Relaxed structures from a DFT study of Ni on Mo's site in free-standing monolayer 2H-MoS2

They can include metastable forms and reference structures, such as a clean host or a free molecule. Learned potentials proposed many of the starting structures, and made any amorphous part.

A slab (Mo35NiS72, charge +1, net moment 3 μB), relaxed in r2SCAN+rVV10:
108
Lattice="19.0338 0 0 -9.5169 16.4837 0 0 0 19" pbc="T T F"
S 6.342 1.833 7.947
S 9.513 1.832 7.943
S 12.679 1.834 7.941
S 15.849 1.841 7.94
S -1.589 4.601 7.936
S 1.584 4.592 7.942
S 4.759 4.575 7.947
S 7.929 4.577 7.945
S 11.099 4.579 7.944
S 14.268 4.587 7.943
S -3.175 7.33 7.944
S 0 7.332 7.946
S 3.174 7.326 7.946
S 6.344 7.321 7.943
S 9.515 7.321 7.943
S 12.687 7.324 7.943
S -4.756 10.068 7.944
S -1.585 10.073 7.945
S 1.586 10.073 7.944
S 4.758 10.07 7.942
S 7.929 10.063 7.941
S 11.107 10.063 7.943
S -6.326 12.807 7.936
S -3.167 12.817 7.947
S 0.001 12.82 7.944
S 3.17 12.819 7.943
S 6.335 12.814 7.927
S 9.519 12.805 7.94
S -4.747 15.559 7.942
S -1.585 15.569 7.946
S 1.583 15.569 7.942
S 4.748 15.562 7.928
S -0.01 1.807 8.018
S 3.164 1.826 7.958
S -7.956 15.571 8.018
S 7.962 15.585 7.986
Mo 6.346 0.002 9.504
Mo 9.517 0.002 9.501
Mo 12.687 0 9.497
Mo 15.821 0.008 9.487
Ni 0.328 0.188 9.532
Mo 4.758 2.747 9.506
Mo 7.929 2.746 9.502
Mo 11.097 2.748 9.5
Mo 1.582 2.789 9.512
Mo 14.263 2.754 9.499
Mo 17.407 2.796 9.505
Mo -3.178 5.502 9.502
Mo -0.001 5.502 9.505
Mo 3.175 5.494 9.504
Mo 6.343 5.493 9.502
Mo 9.514 5.493 9.501
Mo 12.684 5.496 9.501
Mo -1.588 8.244 9.502
Mo 1.588 8.244 9.502
Mo 4.761 8.24 9.501
Mo 7.928 8.236 9.5
Mo 11.102 8.236 9.501
Mo 14.273 8.24 9.502
Mo -6.341 10.98 9.502
Mo -3.171 10.986 9.502
Mo 0.001 10.99 9.501
Mo 3.174 10.987 9.499
Mo 6.344 10.986 9.497
Mo 9.517 10.975 9.499
Mo -4.752 13.731 9.505
Mo -1.583 13.736 9.502
Mo 1.586 13.738 9.499
Mo 4.762 13.738 9.494
Mo 7.918 13.696 9.487
Mo 11.126 13.676 9.505
Mo -6.309 16.458 9.512
S -0.007 1.828 11.016
S -7.936 15.563 11.016
S 8.004 15.61 10.954
S 3.169 1.829 11.063
S 6.346 1.833 11.062
S 9.515 1.832 11.059
S 12.681 1.832 11.056
S 15.847 1.831 11.053
S -1.592 4.603 11.073
S 1.586 4.6 11.071
S 4.761 4.579 11.062
S 7.93 4.578 11.059
S 11.099 4.578 11.058
S 14.267 4.584 11.058
S -3.176 7.331 11.06
S 0 7.335 11.06
S 3.175 7.329 11.058
S 6.344 7.324 11.059
S 9.515 7.322 11.058
S 12.686 7.324 11.059
S -4.756 10.067 11.06
S -1.584 10.074 11.059
S 1.588 10.075 11.058
S 4.76 10.073 11.056
S 7.928 10.065 11.055
S 11.104 10.063 11.058
S -6.326 12.803 11.073
S -3.164 12.816 11.06
S 0.003 12.821 11.058
S 3.174 12.821 11.052
S 6.341 12.822 11.058
S 9.51 12.808 11.053
S -4.739 15.556 11.071
S -1.582 15.568 11.059
S 1.587 15.569 11.056
S 4.759 15.563 11.058

A slab (Mo35NiS72, charge +1, net moment 3 μB), relaxed in r2SCAN+rVV10:
108
Lattice="19.0338 0 0 -9.5169 16.4837 0 0 0 19" pbc="T T F"
S 6.335 1.833 7.942
S 9.516 1.832 7.941
S 12.698 1.833 7.941
S 15.889 1.824 7.949
S 0 1.913 7.949
S -1.591 4.619 7.942
S 1.591 4.619 7.943
S 4.757 4.574 7.942
S 7.929 4.574 7.942
S 11.104 4.574 7.942
S 14.276 4.575 7.941
S -3.176 7.337 7.942
S 0 7.348 7.939
S 3.176 7.336 7.942
S 6.344 7.319 7.942
S 9.517 7.316 7.941
S 12.689 7.319 7.942
S -4.759 10.072 7.941
S -1.587 10.082 7.942
S 1.587 10.082 7.942
S 4.759 10.071 7.941
S 7.929 10.058 7.941
S 11.105 10.058 7.941
S -6.34 12.808 7.937
S -3.172 12.822 7.942
S 0 12.827 7.942
S 3.172 12.822 7.941
S 6.339 12.807 7.937
S 9.517 12.796 7.937
S -4.764 15.562 7.944
S -1.59 15.572 7.943
S 1.589 15.572 7.943
S 4.763 15.562 7.943
S 3.144 1.824 7.951
S -7.961 15.562 7.972
S 7.96 15.562 7.971
Mo 6.337 0.004 9.499
Mo 9.517 0.004 9.498
Mo 12.696 0.005 9.498
Ni -0.001 0.147 9.51
Mo 4.746 2.743 9.5
Mo 7.927 2.744 9.499
Mo 11.106 2.744 9.498
Mo 14.288 2.743 9.499
Mo -1.57 2.798 9.502
Mo 1.569 2.798 9.502
Mo -3.181 5.507 9.499
Mo 0 5.526 9.501
Mo 3.181 5.507 9.5
Mo 6.343 5.489 9.499
Mo 9.517 5.487 9.499
Mo 12.691 5.489 9.499
Mo 4.762 8.243 9.499
Mo 7.93 8.231 9.499
Mo 11.103 8.231 9.499
Mo 14.272 8.243 9.499
Mo -1.588 8.253 9.499
Mo 1.588 8.253 9.499
Mo -3.175 10.992 9.499
Mo 0 10.996 9.499
Mo 3.175 10.992 9.499
Mo 6.345 10.979 9.499
Mo 9.516 10.97 9.498
Mo 12.689 10.979 9.499
Mo -4.761 13.732 9.499
Mo -1.588 13.74 9.499
Mo 1.588 13.74 9.498
Mo 4.761 13.732 9.498
Mo 7.93 13.696 9.496
Mo 11.102 13.696 9.496
Mo -6.357 16.454 9.5
Mo 6.357 16.454 9.498
S -7.966 15.567 11.018
S 7.965 15.567 11.018
S 3.146 1.823 11.051
S 6.336 1.832 11.057
S 9.517 1.832 11.056
S 12.697 1.833 11.056
S 15.887 1.823 11.05
S -0.001 1.923 11.063
S -1.592 4.621 11.059
S 1.591 4.621 11.059
S 4.758 4.574 11.058
S 7.93 4.574 11.056
S 11.104 4.574 11.055
S 14.276 4.574 11.057
S -3.177 7.337 11.057
S 0 7.35 11.06
S 3.176 7.337 11.057
S 6.345 7.319 11.056
S 9.517 7.316 11.056
S 12.689 7.319 11.056
S -4.759 10.072 11.057
S -1.587 10.083 11.056
S 1.588 10.083 11.056
S 4.759 10.072 11.057
S 7.929 10.058 11.057
S 11.104 10.059 11.056
S -6.341 12.809 11.059
S -3.172 12.822 11.056
S 0 12.827 11.055
S 3.172 12.822 11.055
S 6.341 12.809 11.059
S 9.516 12.798 11.057
S -4.763 15.562 11.054
S -1.589 15.572 11.054
S 1.589 15.572 11.053
S 4.763 15.562 11.053

A slab (Mo35NiS72, charge +1, net moment 1 μB), relaxed in r2SCAN+rVV10:
108
Lattice="19.0338 0 0 -9.5169 16.4837 0 0 0 19" pbc="T T F"
S 6.333 1.832 7.945
S 9.516 1.832 7.944
S 12.7 1.833 7.942
S 15.891 1.823 7.949
S 0.001 1.925 7.942
S -1.591 4.624 7.942
S 1.591 4.624 7.943
S 4.756 4.575 7.944
S 7.929 4.572 7.945
S 11.104 4.572 7.944
S 14.277 4.575 7.942
S -3.176 7.339 7.943
S 3.176 7.339 7.944
S 6.344 7.317 7.945
S 9.517 7.313 7.945
S 12.69 7.318 7.944
S 0 7.353 7.94
S -4.759 10.071 7.943
S -1.588 10.085 7.944
S 1.587 10.084 7.944
S 4.758 10.07 7.943
S 7.928 10.053 7.943
S 11.106 10.054 7.943
S -6.337 12.804 7.935
S -3.174 12.824 7.945
S -0.001 12.829 7.944
S 3.173 12.823 7.943
S 6.337 12.803 7.934
S 9.517 12.789 7.94
S -4.769 15.563 7.945
S -1.592 15.573 7.946
S 1.59 15.573 7.944
S 4.769 15.563 7.942
S 3.143 1.823 7.95
S -7.973 15.558 7.974
S 7.975 15.559 7.975
Mo 6.333 0.004 9.501
Mo 9.517 0.004 9.5
Mo 12.7 0.004 9.498
Ni 0.001 0.197 9.507
Mo 4.742 2.744 9.502
Mo 7.926 2.743 9.501
Mo 11.107 2.743 9.5
Mo 14.291 2.744 9.499
Mo -1.566 2.801 9.501
Mo 1.565 2.802 9.501
Mo -3.182 5.51 9.5
Mo 0 5.531 9.501
Mo 3.181 5.51 9.502
Mo 6.342 5.487 9.502
Mo 9.517 5.485 9.502
Mo 12.692 5.487 9.501
Mo 4.761 8.242 9.502
Mo 7.93 8.227 9.502
Mo 11.104 8.228 9.502
Mo 14.272 8.243 9.501
Mo -1.588 8.256 9.501
Mo 1.587 8.255 9.501
Mo -3.176 10.993 9.502
Mo 0 10.999 9.501
Mo 3.175 10.993 9.5
Mo 6.344 10.977 9.5
Mo 9.516 10.964 9.5
Mo 12.689 10.977 9.501
Mo -4.765 13.733 9.5
Mo -1.589 13.742 9.501
Mo 1.588 13.742 9.5
Mo 4.764 13.733 9.498
Mo 7.924 13.683 9.496
Mo 11.109 13.684 9.497
Mo -6.363 16.456 9.499
Mo 6.362 16.456 9.497
S 15.89 1.821 11.049
S -7.984 15.568 11.009
S 7.98 15.565 11.011
S 3.143 1.822 11.051
S 6.333 1.832 11.058
S 9.517 1.831 11.058
S 12.701 1.832 11.055
S -0.002 1.933 11.066
S -1.593 4.625 11.059
S 1.591 4.624 11.06
S 4.756 4.574 11.06
S 7.929 4.572 11.059
S 11.105 4.571 11.058
S 14.278 4.574 11.058
S -3.176 7.339 11.059
S 3.176 7.339 11.059
S 6.344 7.317 11.059
S 9.517 7.313 11.059
S 12.69 7.317 11.058
S 0 7.353 11.062
S -4.759 10.071 11.06
S -1.588 10.085 11.058
S 1.587 10.085 11.058
S 4.758 10.071 11.059
S 7.928 10.055 11.059
S 11.105 10.055 11.059
S -6.34 12.807 11.064
S -3.174 12.824 11.057
S 0 12.829 11.057
S 3.174 12.825 11.056
S 6.338 12.806 11.063
S 9.516 12.793 11.056
S -4.771 15.564 11.055
S -1.591 15.573 11.056
S 1.592 15.573 11.054
S 4.77 15.564 11.052

A slab (Mo35NiS72, charge +2), relaxed in HSE06:
108
Lattice="18.902 0 0 -9.451 16.3696 0 0 0 19" pbc="T T F"
S 7.623 15.315 7.782
S 9.448 1.824 8.038
S 12.595 1.827 8.008
S 15.788 1.833 7.984
S 7.881 4.549 8.044
S 11.03 4.552 8.027
S 14.186 4.552 8.023
S -3.146 7.271 8.046
S 6.304 7.269 8.037
S 9.458 7.275 8.027
S 12.607 7.278 8.029
S -4.727 10.008 8.046
S -1.583 9.999 8.05
S 1.558 9.987 8.042
S 4.706 9.978 8.022
S 7.881 9.994 8.006
S 11.035 10.008 8.023
S -0.022 12.725 8.042
S 3.1 12.703 8.004
S 6.224 12.656 7.953
S 9.481 12.756 7.984
S 4.619 15.431 7.954
S 1.543 15.456 8.023
S 3.158 1.823 8.115
S 6.304 1.828 8.069
S 1.59 4.541 8.083
S 4.735 4.545 8.068
S -1.547 4.552 8.059
S 0.003 7.268 8.06
S 3.15 7.265 8.054
S -3.156 12.738 8.06
S -6.282 12.753 8.06
S -4.723 15.476 8.083
S -1.583 15.464 8.055
S 0.024 1.733 8.203
S -7.938 15.523 8.204
Mo 7.804 13.63 9.427
Mo 6.256 16.312 9.425
Mo 4.691 13.621 9.52
Mo 6.316 0.01 9.621
Mo 9.452 0.005 9.59
Mo 12.583 0.002 9.553
Mo 4.748 2.741 9.636
Mo 7.891 2.737 9.601
Mo 11.035 2.731 9.574
Mo 14.188 2.716 9.551
Mo -1.559 2.756 9.617
Mo 15.753 5.446 9.593
Mo 0.011 5.459 9.621
Mo 3.167 5.464 9.62
Mo 6.316 5.465 9.6
Mo 9.462 5.462 9.582
Mo 12.608 5.456 9.577
Mo -1.578 8.181 9.601
Mo 1.576 8.181 9.603
Mo 4.731 8.182 9.589
Mo 7.883 8.19 9.573
Mo 11.03 8.19 9.576
Mo 14.173 8.182 9.588
Mo -3.155 10.912 9.601
Mo -0.008 10.908 9.596
Mo 3.14 10.905 9.576
Mo 6.294 10.896 9.552
Mo 9.446 10.928 9.55
Mo 12.593 10.919 9.592
Mo -7.844 13.641 9.617
Mo -4.718 13.649 9.621
Mo -1.577 13.643 9.604
Mo 1.563 13.636 9.576
Mo 3.2 0.002 9.676
Mo 1.602 2.769 9.675
Ni 0.376 0.216 9.826
S 7.936 15.494 10.889
S 9.474 1.826 11.139
S 12.618 1.815 11.111
S 15.764 1.75 11.07
S 11.037 4.548 11.127
S 14.174 4.522 11.123
S 7.899 4.56 11.145
S -3.161 7.269 11.142
S 6.319 7.292 11.138
S 9.458 7.284 11.127
S 12.596 7.272 11.131
S -4.736 9.997 11.141
S -1.58 10.001 11.149
S 1.576 10.007 11.142
S 4.73 10.011 11.123
S 7.881 10.019 11.109
S 11.003 10.013 11.122
S 0.004 12.73 11.143
S 3.151 12.731 11.112
S 6.295 12.748 11.054
S 9.398 12.776 11.071
S 4.738 15.447 11.054
S 1.584 15.459 11.124
S 3.198 1.846 11.216
S 6.338 1.832 11.17
S 0.028 1.883 11.218
S -1.583 4.562 11.165
S 1.598 4.598 11.195
S 4.756 4.573 11.17
S -0.002 7.287 11.16
S 3.164 7.293 11.156
S -6.292 12.717 11.165
S -3.141 12.724 11.16
S -7.806 15.451 11.218
S -4.669 15.454 11.195
S -1.552 15.462 11.156

A slab (Mo35NiS72, charge +2, net moment 2 μB), relaxed in HSE06:
108
Lattice="18.902 0 0 -9.451 16.3696 0 0 0 19" pbc="T T F"
S 6.315 1.831 7.925
S 9.46 1.824 7.921
S 12.613 1.827 7.921
S 15.794 1.82 7.945
S 3.161 1.856 7.945
S 11.036 4.547 7.927
S 14.187 4.542 7.938
S 4.736 4.561 7.938
S 7.886 4.551 7.926
S -3.149 7.267 7.941
S -0.001 7.274 7.947
S 3.149 7.272 7.935
S 6.305 7.271 7.925
S 9.458 7.268 7.922
S 12.607 7.268 7.926
S -4.728 9.997 7.925
S -1.581 9.999 7.929
S 1.566 9.995 7.927
S 4.713 9.983 7.918
S 7.874 9.983 7.91
S 11.029 9.99 7.914
S -6.292 12.724 7.901
S -3.154 12.732 7.92
S -0.01 12.729 7.92
S 3.127 12.717 7.91
S 6.254 12.679 7.888
S 9.449 12.709 7.892
S 4.691 15.442 7.9
S 7.8 15.384 7.88
S -7.906 15.475 7.932
S -4.72 15.467 7.906
S -1.575 15.465 7.919
S 1.567 15.462 7.917
S -1.556 4.552 7.958
S 1.578 4.557 7.953
S 0.019 1.701 8.153
Ni 9.353 15.974 9.34
Mo -7.861 13.633 9.439
Mo 7.819 13.59 9.426
Mo 3.19 0.031 9.463
Mo 6.303 0.007 9.468
Mo 9.451 0.004 9.468
Mo 12.599 0.002 9.463
Mo 4.75 2.743 9.486
Mo 7.89 2.732 9.474
Mo 11.036 2.726 9.473
Mo 14.188 2.721 9.483
Mo -1.558 2.78 9.534
Mo 1.633 2.79 9.544
Mo 0.006 5.464 9.51
Mo 3.163 5.47 9.497
Mo 6.315 5.462 9.481
Mo 9.46 5.455 9.475
Mo 12.608 5.454 9.481
Mo 15.752 5.451 9.499
Mo -1.579 8.188 9.488
Mo 1.577 8.187 9.487
Mo 4.729 8.18 9.477
Mo 7.881 8.18 9.47
Mo 11.03 8.18 9.472
Mo 14.172 8.183 9.48
Mo -3.157 10.915 9.473
Mo -0.007 10.914 9.475
Mo 3.144 10.906 9.469
Mo 6.294 10.891 9.46
Mo 9.448 10.902 9.455
Mo 12.592 10.915 9.465
Mo -4.737 13.647 9.462
Mo -1.581 13.646 9.468
Mo 1.567 13.64 9.465
Mo 4.707 13.621 9.453
Mo 6.258 16.331 9.45
S 7.867 15.438 10.92
S -7.974 15.535 10.897
S 3.197 1.827 11.049
S 6.326 1.82 11.027
S 9.461 1.818 11.023
S 12.605 1.814 11.024
S 15.766 1.791 11.032
S 7.891 4.548 11.027
S 11.031 4.543 11.026
S 14.171 4.537 11.038
S 4.751 4.561 11.039
S -3.158 7.283 11.037
S 0 7.297 11.044
S 3.16 7.291 11.038
S 6.312 7.279 11.027
S 9.456 7.273 11.023
S 12.598 7.274 11.029
S -4.736 10.01 11.021
S -1.583 10.014 11.029
S 1.571 10.011 11.027
S 4.722 9.998 11.02
S 7.879 9.998 11.013
S 11.02 10.004 11.015
S -6.313 12.744 11.01
S -3.161 12.739 11.015
S -0.008 12.737 11.019
S 3.138 12.725 11.014
S 6.277 12.705 11.007
S 9.441 12.736 10.985
S 4.703 15.434 11.009
S -4.727 15.459 11.02
S -1.576 15.464 11.018
S 1.572 15.46 11.015
S 0.032 1.952 11.12
S -1.575 4.587 11.077
S 1.599 4.601 11.083

A slab (Mo35NiS72, charge +2, net moment 2 μB), relaxed in HSE06:
108
Lattice="18.902 0 0 -9.451 16.3696 0 0 0 19" pbc="T T F"
S 3.184 1.831 7.948
S 6.32 1.826 7.949
S 9.45 1.825 7.948
S 12.581 1.826 7.949
S 15.717 1.831 7.948
S -1.574 4.538 7.937
S 1.573 4.538 7.937
S 4.738 4.559 7.95
S 7.88 4.556 7.95
S 11.02 4.556 7.95
S 14.163 4.56 7.95
S 6.305 7.282 7.949
S 12.596 7.282 7.948
S 7.879 10.009 7.95
S 11.022 10.009 7.95
S -6.277 12.726 7.939
S 6.276 12.727 7.939
S -4.69 15.451 7.933
S -1.566 15.46 7.949
S 1.565 15.46 7.949
S 4.689 15.451 7.933
S -3.153 7.27 7.951
S 0 7.262 7.956
S 3.152 7.27 7.952
S 9.45 7.283 7.95
S -4.726 10 7.952
S -1.574 9.995 7.951
S 1.574 9.995 7.951
S 4.725 10 7.952
S -3.141 12.725 7.951
S 0 12.726 7.951
S 3.14 12.725 7.951
S 9.451 12.754 7.955
S -7.876 15.485 8.027
S 7.878 15.487 8.028
S 0 1.654 8.084
Mo 3.243 0.016 9.5
Mo 6.317 0.002 9.5
Mo 9.45 0.004 9.5
Mo 12.584 0.002 9.5
Mo 15.657 0.017 9.5
Mo 4.75 2.741 9.5
Mo 7.884 2.736 9.5
Mo 11.017 2.736 9.5
Mo 14.151 2.741 9.5
Mo 1.622 2.751 9.5
Mo 17.278 2.751 9.5
Mo -0.001 5.431 9.5
Mo 3.151 5.449 9.5
Mo 15.75 5.45 9.5
Mo 6.308 5.467 9.5
Mo 9.45 5.466 9.5
Mo 12.593 5.467 9.5
Mo -1.578 8.176 9.5
Mo 1.577 8.176 9.5
Mo 4.729 8.182 9.5
Mo 7.876 8.194 9.5
Mo 11.025 8.193 9.5
Mo 14.172 8.182 9.5
Mo -6.303 10.916 9.5
Mo -3.148 10.907 9.5
Mo 0 10.906 9.5
Mo 3.147 10.907 9.5
Mo 6.302 10.916 9.5
Mo 9.45 10.923 9.5
Mo -7.823 13.623 9.5
Mo -4.715 13.64 9.5
Mo -1.57 13.641 9.5
Mo 1.57 13.641 9.5
Mo 4.714 13.641 9.5
Mo 7.823 13.624 9.5
Ni 9.453 16.19 9.501
S 0 1.655 10.917
S -3.153 7.27 11.049
S 0 7.262 11.045
S 3.152 7.27 11.049
S 9.45 7.283 11.05
S -4.726 10 11.048
S -1.574 9.995 11.049
S 1.574 9.995 11.049
S 4.725 10 11.048
S -3.141 12.725 11.049
S 0 12.726 11.05
S 3.14 12.725 11.049
S 9.451 12.754 11.044
S -7.876 15.485 10.972
S 7.878 15.487 10.971
S 3.184 1.831 11.052
S 6.32 1.826 11.051
S 9.451 1.825 11.052
S 12.581 1.826 11.051
S 15.716 1.831 11.052
S -1.574 4.538 11.063
S 1.573 4.538 11.063
S 4.738 4.559 11.05
S 7.88 4.556 11.05
S 11.02 4.556 11.05
S 14.163 4.56 11.05
S 6.305 7.282 11.052
S 12.596 7.282 11.052
S 7.879 10.01 11.05
S 11.022 10.009 11.05
S -6.277 12.727 11.061
S 6.276 12.727 11.06
S -4.69 15.451 11.067
S -1.566 15.46 11.051
S 1.565 15.46 11.051
S 4.689 15.451 11.067

A slab (Mo35NiS72, charge +2), relaxed in HSE06:
108
Lattice="18.902 0 0 -9.451 16.3696 0 0 0 19" pbc="T T F"
S -4.717 9.982 7.844
S 4.714 9.983 7.842
S 7.867 9.964 7.826
S 11.033 9.964 7.827
S -6.268 12.687 7.803
S -3.14 12.728 7.84
S 3.137 12.728 7.838
S 6.265 12.686 7.801
S 9.45 12.678 7.78
S -7.836 15.407 7.783
S 7.831 15.403 7.778
S -4.71 15.461 7.836
S 4.707 15.461 7.833
S 3.083 1.844 7.935
S 6.278 1.835 7.88
S 9.449 1.825 7.869
S 12.62 1.835 7.876
S 15.816 1.845 7.929
S -1.558 4.547 7.95
S 4.712 4.535 7.892
S 7.87 4.537 7.873
S 11.03 4.537 7.872
S 14.188 4.536 7.891
S 9.45 7.248 7.852
S -3.146 7.268 7.879
S -0.002 7.275 7.892
S 3.143 7.268 7.877
S 6.294 7.251 7.86
S 12.607 7.251 7.861
S -1.573 10 7.859
S 1.57 10 7.858
S -0.002 12.737 7.85
S -1.577 15.473 7.859
S 1.573 15.473 7.858
S 1.556 4.543 7.951
S -0.001 1.752 8.115
Ni 9.447 15.933 9.173
Mo 7.851 13.598 9.319
Mo 11.047 13.597 9.321
Mo 6.289 0.005 9.409
Mo 9.45 0.006 9.412
Mo 12.61 0.005 9.406
Mo 7.871 2.723 9.424
Mo 11.029 2.723 9.423
Mo 14.191 2.725 9.449
Mo 6.298 5.448 9.426
Mo 9.45 5.445 9.416
Mo 12.602 5.448 9.426
Mo -1.578 8.199 9.427
Mo 1.576 8.199 9.426
Mo 4.729 8.183 9.409
Mo 7.875 8.168 9.396
Mo 11.025 8.168 9.397
Mo 14.171 8.182 9.411
Mo -3.155 10.915 9.397
Mo -0.001 10.923 9.405
Mo 3.152 10.915 9.395
Mo 6.301 10.895 9.376
Mo 9.449 10.887 9.36
Mo 12.599 10.895 9.377
Mo -4.73 13.632 9.378
Mo -1.578 13.647 9.399
Mo 1.575 13.646 9.397
Mo 4.727 13.631 9.375
Mo -6.285 16.343 9.385
Mo 6.284 16.342 9.381
Mo 4.708 2.726 9.453
Mo -0.001 5.497 9.485
Mo 3.16 5.473 9.45
Mo 15.74 5.471 9.451
Mo -1.55 2.797 9.573
Mo 1.547 2.798 9.583
S -7.965 15.481 10.795
S 7.958 15.48 10.795
S -4.736 10.01 10.945
S 4.733 10.01 10.943
S 7.881 9.997 10.928
S 11.017 9.997 10.928
S -6.316 12.722 10.915
S -3.16 12.734 10.94
S -0.001 12.743 10.95
S 3.157 12.735 10.938
S 6.312 12.722 10.913
S 9.449 12.723 10.88
S -4.736 15.433 10.942
S 4.734 15.434 10.938
S 3.145 1.779 11.02
S 6.301 1.809 10.979
S 9.45 1.814 10.971
S 12.6 1.808 10.976
S 15.757 1.78 11.014
S 7.879 4.542 10.972
S 11.021 4.541 10.972
S 14.164 4.547 10.994
S 4.736 4.55 10.995
S -3.165 7.306 10.98
S -0.001 7.335 10.999
S 3.163 7.308 10.978
S 6.307 7.277 10.961
S 9.45 7.27 10.954
S 12.593 7.276 10.962
S -1.582 10.028 10.959
S 1.58 10.028 10.958
S -1.581 15.459 10.955
S 1.58 15.459 10.953
S -1.604 4.651 11.05
S 1.603 4.658 11.051
S 0.001 2.111 11.222

A slab (Mo35NiS72, charge +1, net moment 1 μB), relaxed in HSE06:
108
Lattice="18.902 0 0 -9.451 16.3696 0 0 0 19" pbc="T T F"
S 7.868 9.968 7.844
S 11.034 9.974 7.845
S -6.274 12.706 7.821
S 6.243 12.669 7.815
S 9.449 12.69 7.8
S -7.863 15.441 7.815
S 7.777 15.372 7.781
S 6.298 1.834 7.895
S 9.46 1.823 7.887
S 12.63 1.83 7.897
S 3.124 1.866 7.935
S 4.724 4.55 7.907
S 7.88 4.54 7.889
S 11.039 4.537 7.889
S 14.198 4.531 7.906
S -3.142 7.265 7.894
S 0 7.268 7.908
S 3.143 7.267 7.893
S 6.298 7.256 7.878
S 9.456 7.253 7.87
S 12.612 7.253 7.877
S -4.719 9.989 7.861
S -1.575 9.999 7.875
S 1.564 9.995 7.876
S 4.707 9.976 7.86
S -3.146 12.733 7.86
S -0.007 12.734 7.869
S 3.124 12.719 7.856
S 4.689 15.449 7.852
S -4.716 15.473 7.852
S -1.575 15.471 7.875
S 1.569 15.467 7.876
S 15.826 1.828 7.951
S -1.546 4.523 7.968
S 1.567 4.542 7.958
S 0.018 1.699 8.146
Ni 9.38 15.882 9.193
Mo -7.855 13.619 9.34
Mo 7.822 13.583 9.332
Mo 3.179 0.022 9.404
Mo 6.299 0.002 9.425
Mo 9.451 0.002 9.429
Mo 7.885 2.726 9.439
Mo 11.038 2.722 9.439
Mo 9.459 5.448 9.432
Mo 12.611 5.447 9.441
Mo 6.309 5.454 9.442
Mo -1.576 8.196 9.441
Mo 1.575 8.194 9.442
Mo 4.727 8.181 9.427
Mo 7.88 8.172 9.413
Mo 11.03 8.173 9.412
Mo 14.175 8.184 9.425
Mo -3.156 10.916 9.413
Mo -0.006 10.919 9.422
Mo 3.144 10.908 9.413
Mo 6.292 10.887 9.393
Mo 9.449 10.893 9.375
Mo 12.597 10.907 9.393
Mo -4.736 13.642 9.395
Mo -1.58 13.647 9.416
Mo 1.568 13.641 9.416
Mo 4.711 13.618 9.393
Mo 6.266 16.33 9.397
Mo 3.152 16.366 9.425
Mo 4.733 2.738 9.464
Mo 14.202 2.723 9.466
Mo -3.154 5.465 9.463
Mo 0.005 5.488 9.497
Mo 3.164 5.477 9.466
Mo -1.519 2.77 9.598
Mo 1.594 2.78 9.573
S 7.913 15.441 10.815
S -8.006 15.527 10.787
S 7.883 10.001 10.943
S 11.018 10.005 10.942
S -6.322 12.74 10.931
S 6.294 12.708 10.932
S 9.444 12.734 10.89
S 3.182 1.799 11.03
S 6.317 1.81 10.991
S 9.459 1.814 10.986
S 12.608 1.806 10.991
S 15.761 1.762 11.028
S 7.889 4.545 10.987
S 11.031 4.542 10.986
S 14.175 4.546 11.008
S 4.746 4.56 11.008
S -3.161 7.301 10.991
S 0 7.325 11.012
S 3.162 7.304 10.996
S 6.312 7.281 10.976
S 9.457 7.275 10.968
S 12.599 7.278 10.975
S -4.738 10.015 10.958
S -1.585 10.024 10.974
S 1.573 10.021 10.975
S 4.727 10.004 10.962
S -3.166 12.738 10.954
S -0.007 12.739 10.968
S 3.146 12.725 10.958
S -4.74 15.446 10.96
S 4.719 15.422 10.957
S -1.58 15.458 10.973
S 1.574 15.454 10.973
S -1.593 4.638 11.059
S 1.608 4.634 11.062
S 0.011 2.068 11.219
